Relaxed surfaces of Y4Ga2N (I4/mmm)

Miller indices refer to the conventional cell with roughly a = 4.6 Å, c = 14.8 Å. A slab's termination, or an adsorbate's site, needn't be the most stable one. Unless it was free, the lattice is the bulk crystal's, which may come from another functional.

A (001) slab (4 Ga, 2 N and 8 Y atoms), relaxed in PBEsol:
14
Lattice="4.6122 0 0 0 4.6122 0 0 0 27.7652" pbc="T T F"
Y 0 0 7.803
Ga 2.306 2.306 8.129
N 0 0 10.115
Y 2.306 0 10.166
Y 0 2.306 10.166
Ga 2.306 2.306 12.132
Y 0 0 12.7
Y 2.306 2.306 15.065
Ga 0 0 15.633
Y 2.306 0 17.599
Y 0 2.306 17.599
N 2.306 2.306 17.65
Ga 0 0 19.636
Y 2.306 2.306 19.963

A (213) slab (24 Ga, 12 N and 48 Y atoms), relaxed in PBEsol:
84
Lattice="8.1089 0 0 2.6233 20.4589 0 0 0 26.7588" pbc="T T F"
Y 6.033 0.007 7.714
Y 5.305 19.281 8.212
Y 0.986 2.183 8.321
Y 5.889 3.389 8.428
Ga 8.47 4.958 8.546
N 7.454 18.898 8.483
Y 7.531 13.624 8.7
Ga 9.854 15.369 8.746
Ga 3.652 1.552 8.872
N 7.106 8.436 9.038
Y 6.082 6.573 9.303
Y 7.441 16.797 9.325
Ga 2.55 13.033 9.624
Y 2.96 4.818 9.83
Y 9.036 8.261 9.781
Y 4.388 15.326 9.855
Y 5.996 9.91 10.03
Y 10.369 18.377 10.032
Ga 7.212 1.024 10.255
N 5.427 4.437 10.355
N 6.735 14.803 10.416
Ga 8.602 11.56 10.46
Ga 3.696 7.804 10.679
Y 7.383 19.783 10.696
Ga 4.92 18.152 10.893
Y 7.713 4.194 11.359
Y 4.787 2.473 11.469
Y 6.093 12.85 11.528
Y 1.805 0.811 11.634
Y 3.085 10.98 11.684
Y 8.995 14.678 11.694
Ga 7.307 7.295 12.119
Y 4.873 5.566 12.341
N 5.519 10.755 12.266
Ga 8.584 17.634 12.293
Y 6.095 15.982 12.422
N 4.103 0.521 12.505
Ga 3.638 14.063 12.622
Ga 2.302 3.866 12.682
Y 4.918 8.684 13.132
Y 7.777 10.341 13.167
Y 1.914 7.035 13.28
Y 6.434 0.212 13.479
Y 3.194 17.366 13.592
Y 6.053 19.023 13.627
Ga 6.046 3.381 14.077
Ga 7.333 13.643 14.137
N 4.245 6.726 14.254
Y 4.876 11.725 14.337
Y 3.475 1.682 14.418
Ga 2.387 10.073 14.466
N 5.452 16.952 14.493
Ga 3.664 20.411 14.64
Y 6.542 6.437 15.125
Y 1.976 13.029 15.065
Y 7.886 16.726 15.075
Y 4.879 14.857 15.23
Y 3.561 4.774 15.29
Y 0.635 3.054 15.4
Ga 6.052 9.555 15.865
Y 3.588 7.924 16.063
Ga 7.276 19.902 16.08
N 4.236 12.904 16.343
Ga 2.369 16.147 16.298
N 2.921 2.81 16.404
Ga 1.136 6.224 16.504
Y 8.712 9.33 16.727
Y 4.975 17.797 16.729
Y 5.388 2.43 16.928
Y 6.583 12.381 16.903
Y 10.044 19.445 16.978
Ga 8.422 14.674 17.134
Y 3.53 10.91 17.434
Y 2.266 0.674 17.456
N 3.865 19.271 17.72
Ga 4.696 5.696 17.886
Ga 9.226 12.338 18.012
Y 3.44 14.083 18.059
Ga 7.987 2.289 18.213
Y 2.459 3.858 18.33
N 3.517 8.808 18.276
Y 7.362 5.065 18.438
Y 5.666 8.426 18.547
Y 2.315 7.241 19.045

A (101) slab (16 Ga, 8 N and 32 Y atoms), relaxed in PBEsol:
56
Lattice="4.6122 0 0 0 15.5482 0 0 0 32.9185" pbc="T T F"
Y 2.306 0.052 7.601
N 0 0.43 7.797
Y 0 2.256 9.004
Y 2.306 10.241 9.325
Ga 2.306 12.966 9.263
Ga 0 5.044 9.521
Y 2.306 6.818 9.741
Y 0 14.596 9.715
Ga 0 8.815 10.435
Ga 2.306 1.063 10.47
Y 2.306 3.865 11.519
Y 0 11.632 11.556
N 2.306 6.333 12.005
N 0 14.118 12.006
Y 2.306 14.083 12.042
Y 0 6.295 12.075
Y 0 0.955 12.737
Y 2.306 8.684 12.765
Ga 2.306 11.525 13.671
Ga 0 3.757 13.766
Y 2.306 5.704 14.277
Y 0 13.503 14.253
Ga 0 7.607 14.808
Ga 2.306 15.38 14.803
Y 2.306 2.621 15.733
Y 0 10.394 15.72
N 0 12.785 16.432
Y 2.306 12.798 16.433
Y 0 5.052 16.485
N 2.306 5.065 16.487
Y 2.306 7.456 17.198
Y 0 15.229 17.185
Ga 0 2.47 18.116
Ga 2.306 10.242 18.111
Y 0 12.145 18.642
Y 2.306 4.346 18.665
Ga 0 6.324 19.248
Ga 2.306 14.092 19.153
Y 2.306 1.347 20.182
Y 0 9.166 20.153
Y 2.306 11.555 20.843
N 2.306 3.732 20.913
Y 0 3.767 20.876
N 0 11.516 20.914
Y 2.306 6.217 21.362
Y 0 13.985 21.399
Ga 0 1.238 22.448
Ga 2.306 9.035 22.483
Y 2.306 3.254 23.203
Y 0 11.032 23.177
Ga 2.306 12.805 23.398
Y 0 7.608 23.593
Ga 0 4.884 23.655
Y 2.306 0.046 23.915
N 2.306 1.871 25.121
Y 0 2.249 25.318

A (321) slab (18 Ga, 9 N and 36 Y atoms), relaxed in PBEsol with the first 23 atoms held:
63
Lattice="8.1089 0 0 1.5506 15.2817 0 0 0 26.6012" pbc="T T F"
Ga 2.371 7.978 11.304
Y 7.453 1.111 11.473
Ga 5.977 9.525 11.642
Y 8.663 10.678 11.894
Y 6.141 4.028 12.111
N 2.862 11.669 12.111
Y 5.17 12.659 12.327
Ga 7.856 13.812 12.579
Y 4.83 6.945 12.748
Ga 1.803 0.078 12.917
Y 4.49 1.231 13.169
N 6.797 2.221 13.385
Y 3.518 9.862 13.385
Y 0.996 3.212 13.601
Ga 3.682 4.364 13.853
Y 2.206 12.779 14.022
Ga 7.289 5.912 14.191
Y 1.866 7.065 14.443
Y 7.453 0.415 14.66
N 4.174 8.055 14.66
Y 6.482 9.046 14.876
Ga 1.059 10.199 15.128
Y 6.141 3.332 15.297
Y 2.848 9.898 7.15
Y 2.456 13.997 7.762
Y 7.656 1.741 8.243
N 4.604 9.617 8.238
Y 6.469 10.637 8.784
Ga 9.222 11.669 8.777
Y 6.146 4.766 8.928
Ga 1.043 8.824 9.227
N 0.09 0.008 9.449
Y 4.662 7.723 9.446
Ga 4.729 13.276 9.35
Y 7.424 14.304 9.437
Ga 5.132 2.17 9.883
Y 2.408 0.957 10.04
Y 3.541 10.633 10.195
Ga 0.469 3.665 10.306
N 5.515 5.861 10.692
Y 3.168 4.793 10.791
Y 2.191 13.515 10.913
Y 7.727 6.881 11.203
Y 7.225 13.148 15.406
Ga 4.667 11.733 15.685
N 1.471 13.902 16.049
Y 4.873 6.282 16.129
Y 3.771 14.896 16.143
Ga 4.948 0.821 16.426
Y 3.053 3.528 16.637
Y 3.518 9.083 16.593
Ga 0.408 2.215 16.935
Ga 7.31 10.783 17.103
Y 7.804 5.464 17.188
N 5.63 4.421 17.26
Y 2.022 11.971 17.288
Ga 2.313 6.473 17.452
Ga 6.246 8.397 17.827
Y 8.872 14.967 17.84
Y 5.984 2.774 18.469
Y 0.994 8.896 18.51
N 2.805 10.228 18.486
Y 4.847 10.917 18.73

A (314) slab (32 Ga, 16 N and 64 Y atoms), relaxed in PBEsol:
112
Lattice="14.5851 0 0 -2.917 15.9534 0 0 0 26.1599" pbc="T T F"
N 11.463 15.692 8.246
Y 12.322 0.378 8.304
Y 3.609 8.199 8.329
Y 10.739 8.338 8.257
Y 5.11 0.259 8.448
Ga 5.719 6.197 8.568
Y 10.43 3.486 8.669
Y 8.894 11.349 8.66
Ga 4.328 14.237 8.712
N 8.834 9.143 8.818
N 10.29 1.355 8.866
Ga 3.461 4.972 9.123
Y 11.911 13.831 9.101
Y 13.438 5.679 9.153
Y 0.979 1.17 9.276
Y 6.632 8.824 9.325
Ga 2.078 13.008 9.25
Y 8.13 0.952 9.38
Y -0.592 9.054 9.388
Ga 11.678 10.921 9.573
Ga 13.157 2.969 9.669
Y 4.598 11.558 9.729
Y 6.007 3.624 9.839
Ga 1.551 6.765 9.797
Ga 0.176 14.757 9.941
Y 8.587 6.206 10.2
N 4.411 9.137 10.181
N 5.914 1.21 10.293
Y 7.129 14.182 10.318
Ga 11.572 7.172 10.827
Y 2.243 9.43 11.034
Y -0.076 12.024 11.034
Y 10.834 1.363 11.125
Y 1.48 4.102 11.142
Y 9.341 9.29 11.119
Ga 7.34 11.478 11.134
Ga 9.98 15.154 11.061
Y 3.75 1.454 11.171
Ga 8.807 3.581 11.201
Y 4.485 6.847 11.401
N -0.031 9.558 11.519
Y 3.115 14.873 11.513
N 1.504 1.653 11.611
Y 13.847 1.823 12.211
Y 11.711 4.518 12.221
Y 12.327 9.752 12.201
Y 10.222 12.434 12.178
Y 5.224 9.88 12.333
Ga 2.9 11.995 12.323
Y 6.723 1.956 12.427
Ga 7.261 7.71 12.403
Ga 4.418 4.045 12.497
Y -0.046 7.243 12.451
Y -1.487 15.261 12.466
Ga 5.853 15.732 12.514
N 11.693 2.181 13.084
N 10.185 10.063 13.076
Ga -1.478 12.465 13.646
Y 7.338 5.001 13.709
Ga 2.875 8.199 13.663
Y 0.57 10.287 13.733
Y 5.862 12.936 13.694
Ga 4.392 0.249 13.837
Y 2.068 2.363 13.827
Ga 0.031 4.533 13.757
Y 10.166 7.726 13.939
Y 8.031 10.421 13.949
Y 9.551 2.492 13.959
Y 8.738 15.763 13.982
N 5.789 10.591 14.549
N 7.324 2.685 14.641
Y 1.261 13.324 14.647
Y 2.808 5.396 14.759
Ga -0.047 0.766 15.025
Y 12.537 2.953 15.041
Y 5.813 8.141 15.018
Ga -1.515 8.662 14.959
Y 3.543 10.79 14.989
Y 11.044 10.881 15.035
Y 7.369 0.22 15.126
Y 5.05 2.814 15.126
Ga 8.981 13.043 15.099
Ga 10.306 5.071 15.333
Y 11.831 14.015 15.842
N 1.379 11.034 15.866
N 2.881 3.107 15.979
Y 13.291 6.038 15.96
Ga 4.2 13.44 16.219
Y 1.285 8.62 16.32
Y 2.694 0.686 16.43
Ga 5.742 5.479 16.363
Ga 8.721 9.274 16.491
Ga 10.2 1.323 16.587
Y 7.885 3.19 16.772
Y 0.661 3.42 16.835
Y -0.838 11.291 16.779
Y 6.313 11.073 16.884
Ga 2.298 15.188 16.91
Y 8.44 6.564 17.007
Ga 3.832 7.271 17.037
Y 7.05 14.366 17.059
N 13.044 3.101 17.341
N 11.587 10.889 17.294
Ga 0.048 13.96 17.448
Y 12.984 0.895 17.5
Y 11.448 8.758 17.491
Ga 1.574 6.047 17.592
Y 2.183 11.984 17.712
Y 3.683 4.044 17.83
Y 11.139 3.906 17.903
Y 9.555 11.865 17.856
N 7.497 12.505 17.914

A (114) slab (10 Ga, 5 N and 20 Y atoms), relaxed in PBEsol:
35
Lattice="6.5227 0 0 3.2613 9.8825 0 0 0 27.5503" pbc="T T F"
Y 1.345 1.286 7.863
Y 4.756 2.446 8.586
N 6.187 0.668 9.068
Ga 2.045 3.724 9.103
Y 7.872 8.954 9.804
Y 6.343 5.682 9.874
Ga 3.081 6.023 9.921
Y 4.55 8.681 9.989
Ga 2.873 1.373 10.404
Y 6.531 1.727 11.149
N 6.32 7.755 11.144
Y 3.145 3.761 12.108
Ga 6.3 4.224 12.508
Y 4.68 6.698 12.545
Y 7.981 6.735 12.516
Ga 3.048 9.188 12.667
Y 6.284 9.663 12.812
N 3.044 5.577 13.775
Y 6.284 1.492 14.738
Ga 3.048 1.967 14.883
Y 1.458 4.42 15.034
Y 4.68 4.456 15.005
Ga 6.3 6.931 15.042
Y 3.145 7.394 15.442
N 6.32 3.4 16.406
Y 6.531 9.428 16.401
Ga 9.396 9.782 17.146
Y 4.55 2.474 17.561
Ga 3.081 5.131 17.63
Y 1.35 2.201 17.746
Y 6.343 5.472 17.676
Ga 8.567 7.431 18.447
N 2.926 0.604 18.483
Y 4.756 8.708 18.964
Y 7.868 9.869 19.687

A (213) slab (12 Ga, 6 N and 24 Y atoms), relaxed in PBEsol with the first 14 atoms held:
42
Lattice="8.1089 0 0 1.3117 10.2295 0 0 0 25.9835" pbc="T T F"
Y 1.866 0.8 11.458
Y 4.83 2.5 11.475
Y 7.793 4.2 11.493
Ga 7.289 7.384 12.233
N 4.174 0.505 12.427
Y 4.83 5.619 12.427
Ga 2.371 3.855 12.622
Y 6.482 0.209 13.397
Y 1.866 7.039 13.362
Y 4.83 8.739 13.379
Ga 5.977 3.393 14.137
Y 3.518 1.628 14.331
N 4.174 6.743 14.331
Ga 2.371 10.094 14.526
Y 6.063 0.049 7.629
Y 4.068 9.115 8.151
Y 1.023 2.325 8.279
N 6.221 8.668 8.422
Y 5.929 3.453 8.475
Ga 8.513 5.13 8.638
Ga 3.687 1.603 8.839
Y 6.085 6.566 9.358
Y 3.049 4.887 9.799
Y 9.051 8.08 9.881
Ga 7.278 1.067 10.182
N 5.47 4.5 10.43
Y 6.174 9.592 10.588
Ga 3.634 7.855 10.764
Y 6.576 6.523 15.025
Y 0.654 2.891 15.064
Y 3.567 4.709 15.248
Ga 5.899 9.626 15.963
Ga 1.059 5.972 16.196
N 2.934 2.776 16.409
Y 3.603 7.675 16.528
Y 5.288 2.273 16.867
Y 8.658 9.258 16.907
Ga 7.13 4.546 17.126
Y 2.181 0.701 17.384
N 2.477 9.063 17.626
Ga 7.873 2.198 18.044
Y 2.059 3.972 18.05

A (103) slab (16 Ga, 8 N and 32 Y atoms), relaxed in PBEsol:
56
Lattice="4.6122 0 0 0 20.296 0 0 0 28.797" pbc="T T F"
Y 2.306 0.397 7.534
N 0 0.485 7.893
Ga 2.306 17.377 7.95
Ga 0 5.685 8.371
Y 0 18.798 9.028
Y 2.306 7.945 9.169
Y 0 15.473 9.292
Y 0 1.78 9.651
Y 2.306 4.623 9.74
Y 2.306 11.464 10.064
Ga 0 9.71 10.565
Ga 2.306 20.224 10.625
N 0 17.224 10.84
Y 2.306 17.253 10.907
Ga 2.306 14.175 11.007
Y 0 6.766 11.119
N 2.306 6.818 11.094
Ga 0 3.835 11.723
Y 0 15.639 12.543
Y 2.306 8.751 12.625
Y 0 12.079 12.589
Y 0 19.042 12.641
Y 2.306 1.95 12.88
Y 2.306 5.412 12.971
Ga 2.306 17.111 13.926
Y 2.306 14.045 14.127
N 0 14.031 14.158
Ga 0 6.856 14.262
Ga 2.306 11.011 14.535
N 2.306 3.836 14.639
Y 0 3.821 14.67
Ga 0 0.756 14.871
Y 0 12.455 15.826
Y 0 15.917 15.917
Y 2.306 5.787 16.208
Y 0 9.116 16.173
Y 2.306 19.12 16.156
Y 2.306 2.227 16.254
Ga 2.306 14.031 17.074
N 0 11.049 17.703
Y 2.306 11.101 17.678
Ga 0 3.692 17.79
Y 0 0.613 17.89
N 2.306 0.642 17.957
Ga 2.306 8.157 18.232
Ga 0 17.938 18.172
Y 0 6.403 18.733
Y 0 13.243 19.057
Y 2.306 16.086 19.146
Y 2.306 2.393 19.505
Y 0 9.922 19.628
Y 2.306 19.365 19.769
Ga 2.306 12.181 20.426
Ga 0 0.489 20.847
N 2.306 17.382 20.904
Y 0 17.47 21.263

A (116) slab (12 Ga, 6 N and 24 Y atoms), relaxed in PBEsol:
42
Lattice="6.5227 0 0 0 12.2819 0 0 0 27.1285" pbc="T T F"
Y 0.978 1.515 8.073
Y 3.235 7.913 8.867
Ga 6.398 8.294 8.915
N 6.368 0.082 9.011
Y 4.537 11.114 9.081
Y 4.375 3.506 9.432
Y 1.302 10.722 9.558
Ga 2.939 1.073 10.224
Ga 1.358 3.311 10.306
N 3.222 9.647 10.428
Y 0.051 5.851 10.581
Ga 3.121 5.697 10.901
Y 6.092 0.999 11.134
Y 5.071 8.647 11.48
Y 1.815 8.329 11.8
Ga 0.19 10.793 12.396
Y 3.211 11.284 12.387
Y 3.178 2.944 12.616
N 6.49 7.124 12.572
Ga 6.487 3.373 12.748
Y 4.734 5.845 13.404
Y 1.473 5.729 13.724
Ga 3.225 8.201 14.38
Y 6.439 8.63 14.512
N 3.229 4.449 14.556
Y 6.472 0.289 14.741
Ga 3.451 0.781 14.732
Y 5.076 3.244 15.328
Y 1.809 2.927 15.648
Y 2.831 10.575 15.994
Ga 6.383 5.876 16.228
Y 3.313 5.722 16.547
N 6.483 1.926 16.701
Ga 4.62 8.262 16.822
Ga 6.2 10.5 16.905
Y 4.564 0.851 17.57
Y 1.114 8.068 17.697
Y 1.276 0.46 18.048
N 3.107 11.491 18.118
Ga 3.137 3.28 18.213
Y 6.497 3.661 18.262
Y 4.239 10.059 19.056

A (116) slab (18 Ga, 9 N and 36 Y atoms), relaxed in PBEsol:
63
Lattice="6.5227 0 0 0 12.2819 0 0 0 33.0427" pbc="T T F"
Y 1.18 1.748 8.201
Y 3.256 8.121 8.738
Ga 6.337 8.516 8.921
N 6.427 0.394 9.108
Y 4.656 11.244 9.279
Y 1.379 10.883 9.489
Y 4.733 3.19 9.727
Ga 2.964 1.031 10.381
Y 6.41 5.951 10.353
N 3.193 9.705 10.384
Ga 1.481 3.521 10.488
Ga 3.203 5.658 10.664
Y 6.47 0.947 11.33
Y 4.9 8.576 11.542
Y 1.66 8.35 11.595
N 6.439 7.074 12.429
Ga 0.056 10.686 12.377
Y 3.13 11.166 12.584
Y 3.3 2.757 12.725
Ga 6.327 3.387 12.709
Y 1.535 5.697 13.394
Y 4.774 5.82 13.43
Ga 3.195 8.279 14.123
N 3.187 4.468 14.469
Y 6.49 8.503 14.609
Y 6.428 0.142 14.755
Ga 3.198 0.61 15.004
Y 1.553 3.135 15.433
Y 4.842 3.176 15.467
Ga 6.459 5.717 16.02
N 6.457 1.89 16.521
Y 3.174 6.008 16.465
Y 3.174 10.053 16.578
Ga 6.459 10.345 17.023
Y 1.553 0.645 17.61
Y 4.842 0.603 17.576
Ga 3.198 3.17 18.038
Y 6.428 3.637 18.288
Y 6.49 7.558 18.434
N 3.187 11.593 18.574
Ga 3.195 7.782 18.92
Y 4.774 10.241 19.613
Y 1.535 10.365 19.648
Ga 6.327 0.393 20.334
Y 3.3 1.022 20.318
Y 3.13 4.896 20.459
N 6.439 8.987 20.614
Ga 0.056 5.376 20.666
Y 1.66 7.711 21.448
Y 4.9 7.486 21.501
Y 6.47 2.832 21.713
Ga 3.203 10.403 22.379
Ga 1.481 0.258 22.555
Ga 2.964 2.749 22.662
N 3.193 6.356 22.659
Y 6.41 10.11 22.69
Y 4.733 0.589 23.316
Y 1.379 5.179 23.553
Y 4.656 4.817 23.763
N 6.427 3.386 23.935
Ga 6.337 7.545 24.122
Y 3.256 7.941 24.305
Y 1.18 2.031 24.842

A (323) slab (18 Ga, 9 N and 36 Y atoms), relaxed in PBEsol with the first 25 atoms held:
63
Lattice="10.4067 0 0 0.8359 12.2534 0 0 0 26.3201" pbc="T T F"
Ga 1.219 11.034 11.239
N 1.022 2.534 11.366
Y 6.643 8.661 11.366
Ga 1.661 6.288 11.492
Y 2.82 0.885 11.996
Y 3.312 9.113 11.973
Y 8.687 11.126 11.985
Ga 4.471 3.71 12.478
Y 9.896 1.337 12.604
N 5.11 7.464 12.604
Ga 5.749 11.217 12.73
Y 6.564 1.789 13.212
Y 1.533 3.802 13.223
Y 6.908 5.814 13.235
Ga 8.559 8.639 13.716
N 8.363 0.139 13.843
Y 3.577 6.266 13.843
Ga 9.002 3.893 13.969
Y 10.653 6.719 14.45
Y 5.621 8.731 14.462
Y 10.997 10.743 14.473
Ga 1.405 1.315 14.955
N 2.044 5.069 15.081
Y 7.665 11.195 15.081
Ga 2.683 8.823 15.207
Y 5.22 5.915 7.655
N 1.341 11.923 8.186
Y 7.776 8.394 8.318
N 3.491 5.562 8.681
Y 2.146 7.259 8.749
Y 9.962 10.924 8.761
Y 3.119 11.003 8.789
Ga 9.885 6.03 8.876
Ga 4.912 8.647 8.879
Ga 3.711 1.337 9.154
Y 0.483 1.521 9.236
Y 6.528 11.5 9.635
Y 2.545 3.906 9.903
Ga 7.445 5.878 9.884
Y 6.056 3.097 10.011
N 8.303 9.706 10.037
Ga 8.103 1.175 10.227
Y 4.637 6.188 10.76
Y 9.977 8.299 11.047
Y 9.595 4.192 11.078
Y 4.083 3.561 15.403
Y 4.293 11.533 15.453
Y 8.623 1.452 15.764
Ga 5.612 6.242 16.163
Ga 5.672 1.394 16.305
Y 0.684 3.735 16.443
N 6.018 10.041 16.439
Y 7.935 8.284 16.771
Y 2.639 6.177 16.994
Y 7.93 4.286 17.085
Ga 3.193 1.569 17.375
Ga 10.089 6.402 17.4
Ga 9.454 11.095 17.378
N 9.468 2.595 17.493
Y 4.639 8.749 17.608
Y 0.972 9.051 17.584
Y 0.353 0.832 17.961
Y 6.596 11.437 18.087

A (100) slab (10 Ga, 5 N and 20 Y atoms), relaxed in PBEsol:
35
Lattice="4.6122 0 0 0 14.8484 0 0 0 24.5244" pbc="T T F"
Y 2.306 0 7.495
Y 2.306 7.424 7.588
N 0 0 7.688
Ga 0 5.467 7.88
Ga 0 9.381 7.88
Y 0 2.575 8.123
Y 0 12.273 8.123
Ga 2.306 1.984 9.945
N 2.306 7.424 9.909
Ga 2.306 12.865 9.945
Y 0 0 9.966
Y 2.306 4.971 10.006
Y 0 7.424 9.962
Y 2.306 9.877 10.006
N 0 0 12.262
Y 2.306 0 12.262
Y 0 2.547 12.262
Ga 0 5.473 12.262
Y 2.306 7.424 12.262
Ga 0 9.376 12.262
Y 0 12.302 12.262
Y 2.306 4.971 14.518
Y 2.306 9.877 14.518
Y 0 0 14.558
Ga 2.306 1.984 14.58
Y 0 7.424 14.562
N 2.306 7.424 14.616
Ga 2.306 12.865 14.58
Y 0 2.575 16.401
Y 0 12.273 16.401
Ga 0 5.467 16.644
Ga 0 9.381 16.644
N 0 0 16.837
Y 2.306 7.424 16.937
Y 2.306 0 17.029
